Relaxed structures from a DFT study of Mo(CO)6 adsorbed on bare monoclinic WO3(001)

They can include metastable forms and reference structures, such as a clean host or a free molecule. Learned potentials proposed many of the starting structures, and made any amorphous part.

A slab (C6MoO102W32), relaxed in r2SCAN+rVV10 with the first 64 atoms held:
141
Lattice="10.4162 0 0 -0.0416 10.4161 0 0 0 37" pbc="T T F"
O 4.424 1.112 5
O 9.318 1.441 5.007
O 9.612 6.32 5
O 4.089 6.649 5.007
W 4.149 1.048 6.661
W 9.277 1.123 6.662
O 8.126 4.812 6.746
O 2.88 4.854 6.699
W 4.048 6.331 6.662
W 9.336 6.256 6.661
O 2.897 10.02 6.746
O 8.067 10.062 6.699
O 2.665 2.281 6.782
O 5.561 5.127 6.781
O 7.852 7.489 6.782
O 0.332 10.335 6.781
O 7.856 2.3 7.171
O 0.109 2.528 7.24
O 5.28 2.561 7.194
O 0.368 5.108 7.168
O 2.628 7.508 7.171
O 5.297 7.737 7.24
O 0.051 7.769 7.194
O 5.555 10.316 7.168
W 1.564 3.659 7.407
W 6.673 3.763 7.408
W 6.751 8.867 7.407
W 1.444 8.971 7.408
O 9.296 0.739 8.964
O 3.805 1.02 8.976
O 4.067 5.947 8.964
O 8.992 6.228 8.976
O 1.916 3.687 9.095
O 6.723 4.072 9.104
O 7.103 8.895 9.095
O 1.494 9.28 9.104
W 4.215 0.994 10.665
W 9.344 1.102 10.664
O 0.459 2.131 10.727
O 5.624 2.179 10.667
O 8.207 2.538 10.728
O 0.05 4.708 10.725
W 9.402 6.202 10.665
W 4.115 6.31 10.664
O 5.646 7.339 10.727
O 0.395 7.387 10.667
O 2.978 7.746 10.728
O 5.237 9.916 10.725
O 3.039 2.491 11.233
O 5.211 4.751 11.222
O 2.626 5.152 11.223
O 8.226 7.699 11.233
O -0.018 9.959 11.222
O 7.813 10.36 11.223
W 1.601 3.622 11.293
W 6.707 3.693 11.293
O 7.883 5.107 11.284
W 6.788 8.83 11.293
W 1.478 8.902 11.293
O 2.654 10.315 11.284
O 4.554 1.029 12.857
O 9.432 1.367 12.868
O 9.741 6.237 12.857
O 4.203 6.575 12.868
O 6.737 3.251 12.977
O 1.204 3.587 12.988
O 1.502 8.46 12.976
O 6.397 8.794 12.989
W 4.152 0.974 14.549
O 3.068 4.717 14.55
W 9.462 0.925 14.553
O 2.724 2.125 14.613
O 8.323 4.672 14.614
O 5.74 5.085 14.614
W 4.232 6.132 14.55
W 9.347 6.188 14.556
O 7.918 7.337 14.633
O 3.09 9.871 14.59
O 8.254 9.929 14.561
O 0.511 10.296 14.627
O 7.968 2.09 15.118
O 5.292 2.486 15.128
O 0.496 5.123 15.111
O 2.737 7.295 15.109
O 0.067 7.698 15.131
O 5.677 10.332 15.106
O 0.135 2.444 15.184
W 6.81 3.513 15.17
W 1.547 3.615 15.173
O 5.323 7.652 15.178
W 1.587 8.723 15.18
W 6.732 8.825 15.183
O 3.828 0.868 16.726
O 4.217 5.776 16.722
O 9.452 0.549 16.751
O 9.063 6.112 16.773
O 1.976 3.593 16.861
O 6.859 3.903 16.866
O 7.134 8.817 16.874
O 1.655 9.101 16.876
W 4.209 0.919 18.408
W 9.488 0.891 18.443
W 4.259 6.103 18.417
O 5.645 2.078 18.509
W 9.418 6.138 18.464
O 0.501 2.045 18.633
O 8.303 2.334 18.591
O 0.174 4.674 18.637
O 0.438 7.294 18.573
O 5.674 7.261 18.649
O 3.086 7.541 18.658
O 5.349 9.908 18.687
O 3.123 2.326 19.041
O 8.287 7.541 19.043
W 6.853 3.509 19.113
W 1.656 3.552 19.143
O 5.356 4.7 19.052
O 2.817 5.025 19.079
O 8.044 4.953 19.125
O 0.139 9.904 19.076
O 8.001 10.231 19.111
W 1.635 8.727 19.18
W 6.836 8.764 19.187
O 2.829 10.184 19.154
O 6.808 3.112 20.759
O 1.385 3.496 20.813
O 1.61 8.38 20.831
O 6.554 8.686 20.85
O 9.848 6.059 21.015
O 9.41 1.67 21.273
C 9.674 5.335 21.898
C 9.347 2.516 22.045
O 6.203 4.649 23.235
C 7.313 4.399 23.263
Mo 9.341 4.045 23.417
C 0.951 3.771 23.679
O 2.068 3.637 23.857
C 9.437 5.589 24.775
C 8.955 2.683 24.929
O 9.505 6.448 25.521
O 8.732 1.928 25.752

A slab (C6MoO102W32), relaxed in r2SCAN+rVV10 with the first 64 atoms held:
141
Lattice="10.4162 0 0 -0.0416 10.4161 0 0 0 37" pbc="T T F"
O 4.424 1.112 5
O 9.318 1.441 5.007
O 9.612 6.32 5
O 4.089 6.649 5.007
W 4.149 1.048 6.661
W 9.277 1.123 6.662
O 8.126 4.812 6.746
O 2.88 4.854 6.699
W 4.048 6.331 6.662
W 9.336 6.256 6.661
O 2.897 10.02 6.746
O 8.067 10.062 6.699
O 2.665 2.281 6.782
O 5.561 5.127 6.781
O 7.852 7.489 6.782
O 0.332 10.335 6.781
O 7.856 2.3 7.171
O 0.109 2.528 7.24
O 5.28 2.561 7.194
O 0.368 5.108 7.168
O 2.628 7.508 7.171
O 5.297 7.737 7.24
O 0.051 7.769 7.194
O 5.555 10.316 7.168
W 1.564 3.659 7.407
W 6.673 3.763 7.408
W 6.751 8.867 7.407
W 1.444 8.971 7.408
O 9.296 0.739 8.964
O 3.805 1.02 8.976
O 4.067 5.947 8.964
O 8.992 6.228 8.976
O 1.916 3.687 9.095
O 6.723 4.072 9.104
O 7.103 8.895 9.095
O 1.494 9.28 9.104
W 4.215 0.994 10.665
W 9.344 1.102 10.664
O 0.459 2.131 10.727
O 5.624 2.179 10.667
O 8.207 2.538 10.728
O 0.05 4.708 10.725
W 9.402 6.202 10.665
W 4.115 6.31 10.664
O 5.646 7.339 10.727
O 0.395 7.387 10.667
O 2.978 7.746 10.728
O 5.237 9.916 10.725
O 3.039 2.491 11.233
O 5.211 4.751 11.222
O 2.626 5.152 11.223
O 8.226 7.699 11.233
O -0.018 9.959 11.222
O 7.813 10.36 11.223
W 1.601 3.622 11.293
W 6.707 3.693 11.293
O 7.883 5.107 11.284
W 6.788 8.83 11.293
W 1.478 8.902 11.293
O 2.654 10.315 11.284
O 4.554 1.029 12.857
O 9.432 1.367 12.868
O 9.741 6.237 12.857
O 4.203 6.575 12.868
O 6.738 3.256 12.978
O 1.201 3.59 12.987
O 1.508 8.463 12.977
O 6.39 8.797 12.988
W 9.463 0.92 14.55
W 4.15 0.99 14.549
O 2.719 2.132 14.607
O 3.065 4.718 14.552
O 8.322 4.676 14.623
O 5.739 5.087 14.636
W 4.23 6.13 14.551
W 9.343 6.199 14.555
O 7.912 7.341 14.62
O 3.094 9.88 14.611
O 8.252 9.926 14.552
O 0.514 10.294 14.625
O 7.967 2.083 15.104
O 5.292 2.493 15.119
O 0.489 5.127 15.117
O 2.738 7.295 15.107
O 0.069 7.703 15.127
O 5.673 10.338 15.113
O 0.131 2.444 15.184
W 6.82 3.511 15.176
W 1.538 3.62 15.178
O 5.319 7.654 15.179
W 1.593 8.725 15.182
W 6.723 8.832 15.175
O 9.446 0.542 16.73
O 3.828 0.933 16.743
O 4.196 5.775 16.738
O 9.048 6.143 16.763
O 1.964 3.597 16.864
O 6.881 3.855 16.88
O 7.13 8.82 16.867
O 1.665 9.096 16.881
W 9.515 0.844 18.427
W 4.181 0.958 18.432
W 4.282 6.052 18.439
W 9.397 6.174 18.455
O 0.487 2.042 18.631
O 5.654 2.056 18.61
O 0.153 4.691 18.621
O 5.671 7.247 18.642
O 0.439 7.305 18.558
O 8.331 2.317 18.695
O 3.101 7.533 18.707
O 5.319 9.904 18.659
O 5.36 4.654 19
O 8.271 7.568 19.023
O 3.096 2.346 19.061
O 2.802 5.027 19.11
O 8.026 4.977 19.101
O 0.138 9.891 19.057
O 7.988 10.239 19.089
W 6.906 3.483 19.156
W 1.604 3.58 19.165
W 1.679 8.691 19.18
W 6.793 8.789 19.153
O 2.82 10.192 19.164
O 6.838 3.221 20.828
O 1.296 3.514 20.824
O 1.595 8.377 20.836
O 6.522 8.719 20.822
O 9.802 6.142 20.938
O 5.286 6.072 21.576
C 9.097 6.127 21.855
C 6.221 6.087 22.233
C 7.9 8.191 23.436
C 7.954 4.067 23.539
Mo 7.882 6.129 23.453
O 7.957 9.328 23.457
O 8.035 2.936 23.631
C 9.522 6.181 24.693
C 6.62 6.157 25.101
O 0.018 6.211 25.376
O 5.926 6.178 26.004

A slab (C6MoO102W32), relaxed in r2SCAN+rVV10 with the first 64 atoms held:
141
Lattice="10.4162 0 0 -0.0416 10.4161 0 0 0 37" pbc="T T F"
O 4.424 1.112 5
O 9.318 1.441 5.007
O 9.612 6.32 5
O 4.089 6.649 5.007
W 4.149 1.048 6.661
W 9.277 1.123 6.662
O 8.126 4.812 6.746
O 2.88 4.854 6.699
W 4.048 6.331 6.662
W 9.336 6.256 6.661
O 2.897 10.02 6.746
O 8.067 10.062 6.699
O 2.665 2.281 6.782
O 5.561 5.127 6.781
O 7.852 7.489 6.782
O 0.332 10.335 6.781
O 7.856 2.3 7.171
O 0.109 2.528 7.24
O 5.28 2.561 7.194
O 0.368 5.108 7.168
O 2.628 7.508 7.171
O 5.297 7.737 7.24
O 0.051 7.769 7.194
O 5.555 10.316 7.168
W 1.564 3.659 7.407
W 6.673 3.763 7.408
W 6.751 8.867 7.407
W 1.444 8.971 7.408
O 9.296 0.739 8.964
O 3.805 1.02 8.976
O 4.067 5.947 8.964
O 8.992 6.228 8.976
O 1.916 3.687 9.095
O 6.723 4.072 9.104
O 7.103 8.895 9.095
O 1.494 9.28 9.104
W 4.215 0.994 10.665
W 9.344 1.102 10.664
O 0.459 2.131 10.727
O 5.624 2.179 10.667
O 8.207 2.538 10.728
O 0.05 4.708 10.725
W 9.402 6.202 10.665
W 4.115 6.31 10.664
O 5.646 7.339 10.727
O 0.395 7.387 10.667
O 2.978 7.746 10.728
O 5.237 9.916 10.725
O 3.039 2.491 11.233
O 5.211 4.751 11.222
O 2.626 5.152 11.223
O 8.226 7.699 11.233
O -0.018 9.959 11.222
O 7.813 10.36 11.223
W 1.601 3.622 11.293
W 6.707 3.693 11.293
O 7.883 5.107 11.284
W 6.788 8.83 11.293
W 1.478 8.902 11.293
O 2.654 10.315 11.284
O 4.554 1.029 12.857
O 9.432 1.367 12.868
O 9.741 6.237 12.857
O 4.203 6.575 12.868
O 6.737 3.254 12.977
O 1.206 3.589 12.989
O 1.51 8.461 12.977
O 6.391 8.797 12.987
W 9.465 0.92 14.549
W 4.155 0.986 14.551
O 2.726 2.133 14.626
O 3.067 4.723 14.569
O 8.321 4.673 14.611
O 5.742 5.087 14.63
W 4.237 6.134 14.556
W 9.338 6.197 14.55
O 7.91 7.341 14.616
O 3.094 9.881 14.609
O 8.256 9.925 14.552
O 0.516 10.295 14.617
O 7.968 2.082 15.111
O 5.296 2.494 15.126
O 0.485 5.129 15.107
O 2.741 7.298 15.119
O 0.067 7.702 15.123
O 5.68 10.339 15.105
O 0.128 2.445 15.175
W 6.822 3.511 15.178
W 1.536 3.623 15.174
O 5.322 7.657 15.182
W 1.591 8.723 15.179
W 6.73 8.833 15.181
O 9.457 0.533 16.734
O 3.865 0.898 16.747
O 9.03 6.135 16.74
O 4.236 5.776 16.755
O 1.923 3.605 16.869
O 6.892 3.874 16.879
O 7.143 8.828 16.87
O 1.645 9.105 16.876
W 9.51 0.838 18.432
W 4.194 0.967 18.44
W 9.379 6.184 18.429
W 4.292 6.073 18.457
O 5.663 2.067 18.601
O 0.436 7.283 18.582
O 5.703 7.261 18.615
O 3.1 7.554 18.618
O 0.475 2.044 18.66
O 8.328 2.318 18.659
O 0.131 4.707 18.706
O 5.337 9.911 18.712
O 3.089 2.358 18.988
O 5.378 4.66 19.024
O 2.791 5.022 19.047
O 8.05 4.988 19.14
O 8.3 7.56 19.056
O 0.15 9.887 19.061
O 8.002 10.233 19.115
W 6.917 3.493 19.156
W 1.601 3.583 19.156
W 1.691 8.698 19.163
W 6.79 8.785 19.184
O 2.827 10.196 19.162
O 6.87 3.179 20.818
O 1.398 3.493 20.835
O 1.654 8.345 20.814
O 6.53 8.681 20.849
O 4.296 6.426 20.952
O 4.249 1.886 21.611
C 4.282 5.714 21.863
C 4.254 2.828 22.257
Mo 4.287 4.5 23.464
C 6.349 4.516 23.45
O 7.486 4.567 23.476
O 1.093 4.643 23.647
C 2.224 4.566 23.552
C 4.337 6.147 24.695
C 4.314 3.253 25.123
O 4.367 7.063 25.372
O 4.332 2.57 26.034

A slab (C6MoO102W32), relaxed in r2SCAN+rVV10 with the first 64 atoms held:
141
Lattice="10.4162 0 0 -0.0416 10.4161 0 0 0 37" pbc="T T F"
O 4.424 1.112 5
O 9.318 1.441 5.007
O 9.612 6.32 5
O 4.089 6.649 5.007
W 4.149 1.048 6.661
W 9.277 1.123 6.662
O 8.126 4.812 6.746
O 2.88 4.854 6.699
W 4.048 6.331 6.662
W 9.336 6.256 6.661
O 2.897 10.02 6.746
O 8.067 10.062 6.699
O 2.665 2.281 6.782
O 5.561 5.127 6.781
O 7.852 7.489 6.782
O 0.332 10.335 6.781
O 7.856 2.3 7.171
O 0.109 2.528 7.24
O 5.28 2.561 7.194
O 0.368 5.108 7.168
O 2.628 7.508 7.171
O 5.297 7.737 7.24
O 0.051 7.769 7.194
O 5.555 10.316 7.168
W 1.564 3.659 7.407
W 6.673 3.763 7.408
W 6.751 8.867 7.407
W 1.444 8.971 7.408
O 9.296 0.739 8.964
O 3.805 1.02 8.976
O 4.067 5.947 8.964
O 8.992 6.228 8.976
O 1.916 3.687 9.095
O 6.723 4.072 9.104
O 7.103 8.895 9.095
O 1.494 9.28 9.104
W 4.215 0.994 10.665
W 9.344 1.102 10.664
O 0.459 2.131 10.727
O 5.624 2.179 10.667
O 8.207 2.538 10.728
O 0.05 4.708 10.725
W 9.402 6.202 10.665
W 4.115 6.31 10.664
O 5.646 7.339 10.727
O 0.395 7.387 10.667
O 2.978 7.746 10.728
O 5.237 9.916 10.725
O 3.039 2.491 11.233
O 5.211 4.751 11.222
O 2.626 5.152 11.223
O 8.226 7.699 11.233
O -0.018 9.959 11.222
O 7.813 10.36 11.223
W 1.601 3.622 11.293
W 6.707 3.693 11.293
O 7.883 5.107 11.284
W 6.788 8.83 11.293
W 1.478 8.902 11.293
O 2.654 10.315 11.284
O 4.554 1.029 12.857
O 9.432 1.367 12.868
O 9.741 6.237 12.857
O 4.203 6.575 12.868
O 6.742 3.255 12.977
O 1.204 3.593 12.988
O 1.511 8.463 12.978
O 6.393 8.799 12.989
W 4.239 6.128 14.55
W 9.468 0.924 14.551
W 4.153 0.995 14.55
O 2.72 2.133 14.609
O 3.069 4.717 14.558
O 8.326 4.677 14.627
O 5.747 5.088 14.622
W 9.345 6.2 14.556
O 7.914 7.342 14.624
O 3.097 9.883 14.614
O 8.255 9.929 14.566
O 0.516 10.296 14.623
O 7.968 2.086 15.111
O 5.294 2.498 15.115
O 0.494 5.133 15.116
O 2.741 7.292 15.114
O 0.071 7.706 15.125
O 5.674 10.34 15.111
O 0.13 2.451 15.174
W 6.825 3.514 15.182
W 1.541 3.624 15.18
O 5.317 7.655 15.173
W 1.6 8.723 15.176
W 6.723 8.834 15.175
O 9.465 0.575 16.737
O 3.844 0.948 16.745
O 4.234 5.751 16.733
O 9.053 6.138 16.769
O 1.953 3.594 16.869
O 6.874 3.868 16.883
O 7.115 8.813 16.869
O 1.668 9.1 16.875
W 9.511 0.844 18.441
W 4.188 0.979 18.435
W 4.281 6.043 18.433
W 9.394 6.182 18.462
O 5.663 2.074 18.619
O 0.452 7.298 18.552
O 0.492 2.041 18.685
O 8.339 2.334 18.698
O 0.152 4.695 18.654
O 5.669 7.252 18.673
O 3.114 7.544 18.667
O 5.316 9.917 18.684
O 8.284 7.586 19.016
O 0.14 9.877 19.027
O 7.977 10.244 19.044
O 3.105 2.361 19.066
O 5.366 4.677 19.056
O 2.801 5.039 19.089
O 8.033 4.991 19.119
W 1.691 8.698 19.143
O 2.816 10.207 19.142
W 6.919 3.491 19.182
W 1.595 3.58 19.182
W 6.784 8.788 19.156
O 6.869 3.202 20.845
O 1.333 3.539 20.849
O 1.617 8.382 20.805
O 6.566 8.742 20.834
O 9.813 6.226 20.98
O 9.34 0.217 21.66
C 9.678 6.887 21.918
C 9.319 9.704 22.326
C 7.396 7.721 23.511
Mo 9.433 8.051 23.546
O 6.28 7.497 23.558
C 1.054 8.326 23.705
O 2.175 8.467 23.839
C 9.616 6.41 24.773
C 9.164 9.287 25.188
O 9.729 5.499 25.449
O 9.013 9.974 26.083

A slab (C6MoO102W32), relaxed in r2SCAN+rVV10 with the first 64 atoms held:
141
Lattice="10.4162 0 0 -0.0416 10.4161 0 0 0 37" pbc="T T F"
O 4.424 1.112 5
O 9.318 1.441 5.007
O 9.612 6.32 5
O 4.089 6.649 5.007
W 4.149 1.048 6.661
W 9.277 1.123 6.662
O 8.126 4.812 6.746
O 2.88 4.854 6.699
W 4.048 6.331 6.662
W 9.336 6.256 6.661
O 2.897 10.02 6.746
O 8.067 10.062 6.699
O 2.665 2.281 6.782
O 5.561 5.127 6.781
O 7.852 7.489 6.782
O 0.332 10.335 6.781
O 7.856 2.3 7.171
O 0.109 2.528 7.24
O 5.28 2.561 7.194
O 0.368 5.108 7.168
O 2.628 7.508 7.171
O 5.297 7.737 7.24
O 0.051 7.769 7.194
O 5.555 10.316 7.168
W 1.564 3.659 7.407
W 6.673 3.763 7.408
W 6.751 8.867 7.407
W 1.444 8.971 7.408
O 9.296 0.739 8.964
O 3.805 1.02 8.976
O 4.067 5.947 8.964
O 8.992 6.228 8.976
O 1.916 3.687 9.095
O 6.723 4.072 9.104
O 7.103 8.895 9.095
O 1.494 9.28 9.104
W 4.215 0.994 10.665
W 9.344 1.102 10.664
O 0.459 2.131 10.727
O 5.624 2.179 10.667
O 8.207 2.538 10.728
O 0.05 4.708 10.725
W 9.402 6.202 10.665
W 4.115 6.31 10.664
O 5.646 7.339 10.727
O 0.395 7.387 10.667
O 2.978 7.746 10.728
O 5.237 9.916 10.725
O 3.039 2.491 11.233
O 5.211 4.751 11.222
O 2.626 5.152 11.223
O 8.226 7.699 11.233
O -0.018 9.959 11.222
O 7.813 10.36 11.223
W 1.601 3.622 11.293
W 6.707 3.693 11.293
O 7.883 5.107 11.284
W 6.788 8.83 11.293
W 1.478 8.902 11.293
O 2.654 10.315 11.284
O 4.554 1.029 12.857
O 9.432 1.367 12.868
O 9.741 6.237 12.857
O 4.203 6.575 12.868
O 6.737 3.256 12.978
O 1.202 3.59 12.988
O 1.508 8.463 12.977
O 6.391 8.797 12.988
W 9.463 0.92 14.55
W 4.151 0.989 14.549
O 2.719 2.131 14.608
O 3.065 4.718 14.553
O 8.322 4.675 14.622
O 5.739 5.087 14.637
W 4.23 6.13 14.551
W 9.343 6.198 14.555
O 7.912 7.341 14.622
O 3.093 9.88 14.611
O 8.252 9.925 14.553
O 0.514 10.294 14.625
O 7.966 2.082 15.104
O 5.292 2.493 15.119
O 0.49 5.127 15.116
O 2.738 7.295 15.107
O 0.068 7.703 15.128
O 5.673 10.338 15.112
O 0.13 2.444 15.183
W 6.82 3.511 15.176
W 1.539 3.62 15.178
O 5.318 7.654 15.179
W 1.593 8.725 15.182
W 6.723 8.831 15.176
O 9.447 0.542 16.73
O 3.828 0.93 16.743
O 4.195 5.776 16.738
O 9.05 6.139 16.763
O 1.963 3.597 16.865
O 6.882 3.855 16.879
O 7.128 8.821 16.868
O 1.665 9.096 16.881
W 9.514 0.843 18.428
W 4.181 0.957 18.432
W 4.281 6.052 18.439
W 9.397 6.173 18.456
O 0.487 2.041 18.635
O 5.655 2.055 18.607
O 0.152 4.69 18.627
O 5.671 7.246 18.645
O 0.438 7.303 18.56
O 8.331 2.317 18.695
O 3.1 7.533 18.708
O 5.318 9.903 18.665
O 5.359 4.652 18.997
O 8.271 7.568 19.02
O 3.096 2.346 19.061
O 2.802 5.026 19.11
O 8.025 4.977 19.103
O 0.137 9.889 19.057
O 7.987 10.239 19.09
W 6.905 3.482 19.155
W 1.604 3.578 19.167
W 1.678 8.691 19.18
W 6.793 8.788 19.155
O 2.818 10.192 19.164
O 6.834 3.218 20.826
O 1.299 3.512 20.827
O 1.595 8.377 20.837
O 6.526 8.713 20.825
O 9.793 6.153 20.943
O 5.277 6.057 21.574
C 9.086 6.132 21.86
C 6.211 6.063 22.233
C 7.979 4.043 23.514
Mo 7.869 6.104 23.456
C 7.843 8.166 23.474
O 7.87 9.303 23.517
O 8.084 2.912 23.591
C 9.503 6.173 24.703
C 6.601 6.074 25.1
O -0.004 6.216 25.39
O 5.904 6.058 26

A slab (C6MoO102W32), relaxed in r2SCAN+rVV10 with the first 64 atoms held:
141
Lattice="10.4162 0 0 -0.0416 10.4161 0 0 0 37" pbc="T T F"
O 4.424 1.112 5
O 9.318 1.441 5.007
O 9.612 6.32 5
O 4.089 6.649 5.007
W 4.149 1.048 6.661
W 9.277 1.123 6.662
O 8.126 4.812 6.746
O 2.88 4.854 6.699
W 4.048 6.331 6.662
W 9.336 6.256 6.661
O 2.897 10.02 6.746
O 8.067 10.062 6.699
O 2.665 2.281 6.782
O 5.561 5.127 6.781
O 7.852 7.489 6.782
O 0.332 10.335 6.781
O 7.856 2.3 7.171
O 0.109 2.528 7.24
O 5.28 2.561 7.194
O 0.368 5.108 7.168
O 2.628 7.508 7.171
O 5.297 7.737 7.24
O 0.051 7.769 7.194
O 5.555 10.316 7.168
W 1.564 3.659 7.407
W 6.673 3.763 7.408
W 6.751 8.867 7.407
W 1.444 8.971 7.408
O 9.296 0.739 8.964
O 3.805 1.02 8.976
O 4.067 5.947 8.964
O 8.992 6.228 8.976
O 1.916 3.687 9.095
O 6.723 4.072 9.104
O 7.103 8.895 9.095
O 1.494 9.28 9.104
W 4.215 0.994 10.665
W 9.344 1.102 10.664
O 0.459 2.131 10.727
O 5.624 2.179 10.667
O 8.207 2.538 10.728
O 0.05 4.708 10.725
W 9.402 6.202 10.665
W 4.115 6.31 10.664
O 5.646 7.339 10.727
O 0.395 7.387 10.667
O 2.978 7.746 10.728
O 5.237 9.916 10.725
O 3.039 2.491 11.233
O 5.211 4.751 11.222
O 2.626 5.152 11.223
O 8.226 7.699 11.233
O -0.018 9.959 11.222
O 7.813 10.36 11.223
W 1.601 3.622 11.293
W 6.707 3.693 11.293
O 7.883 5.107 11.284
W 6.788 8.83 11.293
W 1.478 8.902 11.293
O 2.654 10.315 11.284
O 4.554 1.029 12.857
O 9.432 1.367 12.868
O 9.741 6.237 12.857
O 4.203 6.575 12.868
O 6.744 3.271 12.979
O 1.185 3.571 13.012
O 1.51 8.48 12.978
O 6.381 8.783 12.984
O 3.055 4.718 14.546
O 8.225 9.915 14.521
W 9.394 0.942 14.562
W 4.256 0.99 14.57
O 2.724 2.127 14.638
W 4.2 6.196 14.565
W 9.4 6.235 14.564
O 7.897 7.319 14.628
O 8.316 4.698 14.669
O 5.701 5.087 14.663
O 3.083 9.905 14.659
O 0.469 10.29 14.674
W 1.561 3.579 14.987
O 7.962 2.102 15.109
O 5.31 2.487 15.093
O 0.493 5.085 15.074
O 2.719 7.302 15.09
O 0.074 7.698 15.1
O 5.674 10.305 15.107
O 0.152 2.441 15.2
W 6.829 3.605 15.189
O 5.309 7.649 15.199
W 1.605 8.806 15.195
W 6.77 8.783 15.185
O 9.375 0.494 16.719
O 3.86 0.961 16.754
O 2.028 3.67 16.845
O 4.174 5.773 16.784
O 9.102 6.154 16.766
O 6.822 3.904 16.899
O 7.166 8.792 16.873
O 1.656 9.064 16.912
W 4.196 0.922 18.447
W 9.429 0.865 18.407
O 0.475 2.127 18.353
O 8.248 2.325 18.536
W 4.252 6.079 18.482
W 9.369 6.172 18.469
W 1.671 3.542 18.621
O 5.392 9.96 18.628
O 5.586 2.134 18.729
O 0.402 7.329 18.736
O 5.642 7.304 18.658
O 0.232 4.74 18.752
O 3.063 7.503 18.805
O 3.028 2.335 19.085
O 2.82 4.947 19.123
O 8.111 4.953 19.132
O 8.263 7.533 19.099
O 0.203 9.991 19.058
O 8.026 10.205 19.111
W 6.872 3.495 19.198
O 5.417 4.764 19.16
W 1.632 8.721 19.241
W 6.784 8.758 19.196
O 2.878 10.175 19.178
O 9.736 1.646 20.655
O 1.088 3.108 20.818
O 6.996 3.168 20.86
O 1.593 8.517 20.928
O 6.505 8.764 20.868
C 0.259 2.288 21.149
O 9.33 8.332 22.052
C 9.611 9.409 22.237
O 2.743 0.469 22.543
C 1.623 0.652 22.602
Mo 10.032 1.029 22.794
C 7.946 1.238 23.064
O 6.839 1.301 23.283
C 10.14 2.892 23.575
O 10.173 3.926 24.055
C 10.397 0.535 24.705
O 0.225 0.281 25.792

A slab (C6MoO102W32), relaxed in r2SCAN+rVV10 with the first 64 atoms held:
141
Lattice="10.4162 0 0 -0.0416 10.4161 0 0 0 37" pbc="T T F"
O 4.424 1.112 5
O 9.318 1.441 5.007
O 9.612 6.32 5
O 4.089 6.649 5.007
W 4.149 1.048 6.661
W 9.277 1.123 6.662
O 8.126 4.812 6.746
O 2.88 4.854 6.699
W 4.048 6.331 6.662
W 9.336 6.256 6.661
O 2.897 10.02 6.746
O 8.067 10.062 6.699
O 2.665 2.281 6.782
O 5.561 5.127 6.781
O 7.852 7.489 6.782
O 0.332 10.335 6.781
O 7.856 2.3 7.171
O 0.109 2.528 7.24
O 5.28 2.561 7.194
O 0.368 5.108 7.168
O 2.628 7.508 7.171
O 5.297 7.737 7.24
O 0.051 7.769 7.194
O 5.555 10.316 7.168
W 1.564 3.659 7.407
W 6.673 3.763 7.408
W 6.751 8.867 7.407
W 1.444 8.971 7.408
O 9.296 0.739 8.964
O 3.805 1.02 8.976
O 4.067 5.947 8.964
O 8.992 6.228 8.976
O 1.916 3.687 9.095
O 6.723 4.072 9.104
O 7.103 8.895 9.095
O 1.494 9.28 9.104
W 4.215 0.994 10.665
W 9.344 1.102 10.664
O 0.459 2.131 10.727
O 5.624 2.179 10.667
O 8.207 2.538 10.728
O 0.05 4.708 10.725
W 9.402 6.202 10.665
W 4.115 6.31 10.664
O 5.646 7.339 10.727
O 0.395 7.387 10.667
O 2.978 7.746 10.728
O 5.237 9.916 10.725
O 3.039 2.491 11.233
O 5.211 4.751 11.222
O 2.626 5.152 11.223
O 8.226 7.699 11.233
O -0.018 9.959 11.222
O 7.813 10.36 11.223
W 1.601 3.622 11.293
W 6.707 3.693 11.293
O 7.883 5.107 11.284
W 6.788 8.83 11.293
W 1.478 8.902 11.293
O 2.654 10.315 11.284
O 4.554 1.029 12.857
O 9.432 1.367 12.868
O 9.741 6.237 12.857
O 4.203 6.575 12.868
O 6.742 3.275 12.979
O 1.186 3.572 13.013
O 1.51 8.485 12.979
O 6.39 8.784 12.985
O 8.223 9.93 14.546
W 4.272 0.982 14.572
W 9.395 0.972 14.568
O 3.045 4.728 14.564
W 4.202 6.228 14.57
W 9.412 6.229 14.566
O 7.909 7.326 14.641
O 2.73 2.131 14.652
O 8.303 4.707 14.679
O 5.686 5.08 14.678
O 3.072 9.912 14.672
O 0.457 10.286 14.691
W 1.583 3.583 14.974
O 7.963 2.113 15.114
O 5.315 2.476 15.103
O 0.482 5.075 15.087
O 2.724 7.314 15.097
O 0.081 7.689 15.109
O 5.667 10.294 15.112
O 0.159 2.437 15.201
W 6.82 3.62 15.201
O 5.322 7.646 15.196
W 1.596 8.822 15.207
W 6.799 8.787 15.195
O 9.374 0.507 16.745
O 3.856 0.963 16.769
O 4.17 5.775 16.8
O 9.09 6.156 16.781
O 2.028 3.669 16.86
O 6.816 3.905 16.918
O 7.165 8.794 16.894
O 1.645 9.067 16.931
W 9.433 0.875 18.428
O 0.487 2.119 18.39
W 4.194 0.926 18.457
W 4.252 6.084 18.493
W 9.367 6.172 18.478
O 8.261 2.339 18.561
W 1.677 3.552 18.621
O 5.379 9.954 18.639
O 5.593 2.127 18.728
O 0.219 4.73 18.747
O 0.407 7.319 18.734
O 5.649 7.296 18.664
O 3.07 7.516 18.803
O 3.038 2.348 19.093
O 2.807 4.963 19.142
O 8.271 7.544 19.108
O 0.189 9.982 19.08
O 8.015 10.22 19.131
W 6.868 3.501 19.201
O 5.402 4.757 19.171
O 8.098 4.965 19.152
W 1.629 8.723 19.233
W 6.788 8.763 19.194
O 2.863 10.188 19.187
O 9.755 1.66 20.704
O 1.103 3.133 20.836
O 6.979 3.167 20.863
O 1.594 8.503 20.919
O 6.501 8.756 20.865
C 0.289 2.303 21.174
O 9.323 8.34 22.043
C 9.637 9.406 22.24
O 2.835 0.444 22.41
C 1.716 0.615 22.519
Mo 10.137 1.004 22.821
C 8.087 1.296 23.196
O 6.997 1.427 23.469
C 10.353 2.835 23.65
O 0.033 3.851 24.159
C 0.162 0.438 24.697
O 0.448 0.137 25.76
